Relaxed structures: AgGaSTe

Films of AgGaSTe with (010) faces were cut to different thicknesses. Each has the bulk's composition, and bare surfaces. Indices refer to the conventional cell of the ordered crystal (Cc). The in-plane lattice was held at the bulk's, and all atoms relaxed.

AgGaSTe (Cc), relaxed in HSE06:
{"group": "Cc", "cell": {"a": 8.594, "b": 8.614, "c": 6.923, "beta": 125.75}, "sites": [["Ag", "4a", 0.4996, 0.3529, 0.4966], ["Ga", "4a", 0.4622, 0.1098, 0.9967], ["S", "4a", 0.365, 0.1035, 0.2461], ["Te", "4a", 0.3364, 0.3655, 0.7479]]}

The (010) surface of AgGaSTe (Cc), 4.2 Å film, relaxed in HSE06:
8
Lattice="7.2194 0.075 0 -1.8939 6.664 0 0 0 15.5436" pbc="T T F"
Te 4.188 2.566 5.962
S -0.581 5.751 7.108
Ga 6.043 3.638 7.288
Ag 3.765 0.375 7.527
Ag 2.818 3.707 8.017
Ga 6.99 0.306 8.255
S 0.366 2.419 8.435
Te 3.242 5.898 9.582

The (010) surface of AgGaSTe (Cc), 4.2 Å film, relaxed in PBEsol:
8
Lattice="7.166 -0.0023 0 -1.9507 6.6225 0 0 0 15.5436" pbc="T T F"
Te 4.12 2.443 6.002
S -0.6 5.766 7.108
Ga 5.947 3.579 7.328
Ag 3.719 0.285 7.552
Ag 2.744 3.597 7.991
Ga 6.923 0.268 8.216
S 0.376 2.455 8.435
Te 3.144 5.755 9.542

The (010) surface of AgGaSTe (Cc), 4.2 Å film, relaxed in r2SCAN:
8
Lattice="7.2033 0.0741 0 -1.8903 6.6429 0 0 0 15.5436" pbc="T T F"
Te 4.17 2.544 5.948
S -0.578 5.736 7.124
Ga 6.012 3.628 7.295
Ag 3.78 0.381 7.543
Ag 2.834 3.702 8.001
Ga 6.957 0.307 8.249
S 0.368 2.415 8.419
Te 3.225 5.866 9.596

The (010) surface of AgGaSTe (Cc), 8.4 Å film, relaxed in HSE06:
16
Lattice="7.2194 0.075 0 -1.8939 6.664 0 0 0 19.7662" pbc="T T F"
Te 4.128 2.852 6.051
S -0.714 5.804 6.86
Ag 3.373 0.444 7.028
Ga 6.136 3.665 7.314
Ag 2.999 3.169 8.602
Ga 0.22 0.166 8.667
S 0.357 2.493 8.699
Te 3.111 5.992 8.926
Te -0.498 5.954 10.84
Ga 3.83 0.203 11.099
S 3.967 2.53 11.067
Ag -0.611 3.132 11.164
Ga 2.526 3.628 12.452
Ag 6.983 0.482 12.739
S 2.896 5.842 12.907
Te 0.518 2.815 13.715

The (010) surface of AgGaSTe (Cc), 8.4 Å film, relaxed in PBEsol:
16
Lattice="7.166 -0.0023 0 -1.9507 6.6225 0 0 0 19.7662" pbc="T T F"
Te 4.034 2.788 6.161
S -0.749 5.781 6.869
Ag 3.284 0.457 7.198
Ga 6.062 3.58 7.417
Ga 0.234 0.149 8.693
Ag 2.952 3.065 8.69
S 0.379 2.478 8.764
Te 3.011 5.852 8.913
Te -0.572 5.853 10.853
S 3.962 2.476 11.003
Ga 3.817 0.148 11.073
Ag -0.631 3.066 11.076
Ga 2.479 3.581 12.35
Ag 6.867 0.456 12.568
S 2.834 5.78 12.897
Te 0.451 2.79 13.605

The (010) surface of AgGaSTe (Cc), 8.4 Å film, relaxed in r2SCAN:
16
Lattice="7.2033 0.0741 0 -1.8903 6.6429 0 0 0 19.7662" pbc="T T F"
Te 4.118 2.853 6.049
S -0.704 5.794 6.861
Ag 3.331 0.502 7.108
Ga 6.122 3.66 7.326
Ag 3.015 3.109 8.616
Ga 0.22 0.156 8.674
S 0.364 2.484 8.705
Te 3.099 5.947 8.921
Te -0.503 5.91 10.845
Ga 3.821 0.193 11.092
S 3.966 2.521 11.062
Ag -0.587 3.072 11.151
Ga 2.521 3.623 12.44
Ag 6.933 0.539 12.658
S 2.898 5.831 12.905
Te 0.516 2.816 13.717

The (010) surface of AgGaSTe (Cc), 12.7 Å film, relaxed in HSE06:
24
Lattice="7.2194 0.075 0 -1.8939 6.664 0 0 0 23.9889" pbc="T T F"
Te 4.084 2.851 5.996
S -0.726 5.846 6.886
Ag 3.396 0.459 7.073
Ga 6.082 3.706 7.243
S 0.357 2.533 8.553
Ag 3.002 3.172 8.556
Ga 0.205 0.217 8.687
Te 3.121 5.986 8.977
Ag -0.915 3.296 10.684
Te -0.53 6.059 10.895
S 3.877 2.516 10.993
Ga 3.854 0.2 11.146
Ga 2.907 3.532 12.843
S 2.93 5.848 12.996
Te 0.417 2.727 13.094
Ag -1.862 6.628 13.305
Te 4.067 2.654 15.011
Ga -0.742 3.549 15.302
S -0.59 5.865 15.436
Ag 2.056 6.504 15.433
Ga 7.029 0.374 16.746
Ag 2.449 3.791 16.916
S 0.221 2.514 17.103
Te 3.137 6.183 17.993

The (010) surface of AgGaSTe (Cc), 12.7 Å film, relaxed in PBEsol:
24
Lattice="7.166 -0.0023 0 -1.9507 6.6225 0 0 0 23.9889" pbc="T T F"
Te 4.02 2.757 6.126
S -0.781 5.831 6.991
Ag 3.298 0.463 7.288
Ga 5.98 3.624 7.445
S 0.414 2.538 8.644
Ag 3.02 3.082 8.656
Ga 0.204 0.233 8.79
Te 3.013 5.853 9.018
Ag -0.97 3.294 10.59
S 3.853 2.44 10.971
Te -0.643 5.987 11.007
Ga 3.819 0.125 11.174
Ga 2.843 3.436 12.815
Te 0.332 2.676 12.982
S 2.878 5.752 13.018
Ag -1.945 6.605 13.399
Te 3.988 2.541 14.971
Ga -0.771 3.545 15.199
S -0.561 5.849 15.345
Ag 2.045 6.393 15.332
Ga 6.956 0.313 16.544
Ag 2.323 3.774 16.7
S 0.195 2.52 16.998
Te 3.045 6.068 17.863

The (010) surface of AgGaSTe (Cc), 12.7 Å film, relaxed in r2SCAN:
24
Lattice="7.2033 0.0741 0 -1.8903 6.6429 0 0 0 23.9889" pbc="T T F"
Te 4.079 2.848 5.997
S -0.72 5.84 6.908
Ag 3.358 0.51 7.156
Ga 6.066 3.702 7.27
S 0.378 2.533 8.557
Ag 3.048 3.118 8.573
Ga 0.2 0.221 8.707
Te 3.107 5.944 8.984
Ag -0.931 3.285 10.64
Te -0.549 6.036 10.925
S 3.871 2.5 10.99
Ga 3.838 0.184 11.148
Ga 2.893 3.506 12.841
S 2.926 5.821 12.999
Te 0.396 2.715 13.064
Ag -1.876 6.606 13.349
Te 4.052 2.622 15.005
Ga -0.745 3.543 15.281
S -0.567 5.854 15.432
Ag 2.102 6.439 15.416
Ga 7.011 0.381 16.719
Ag 2.413 3.832 16.833
S 0.226 2.519 17.081
Te 3.134 6.169 17.992
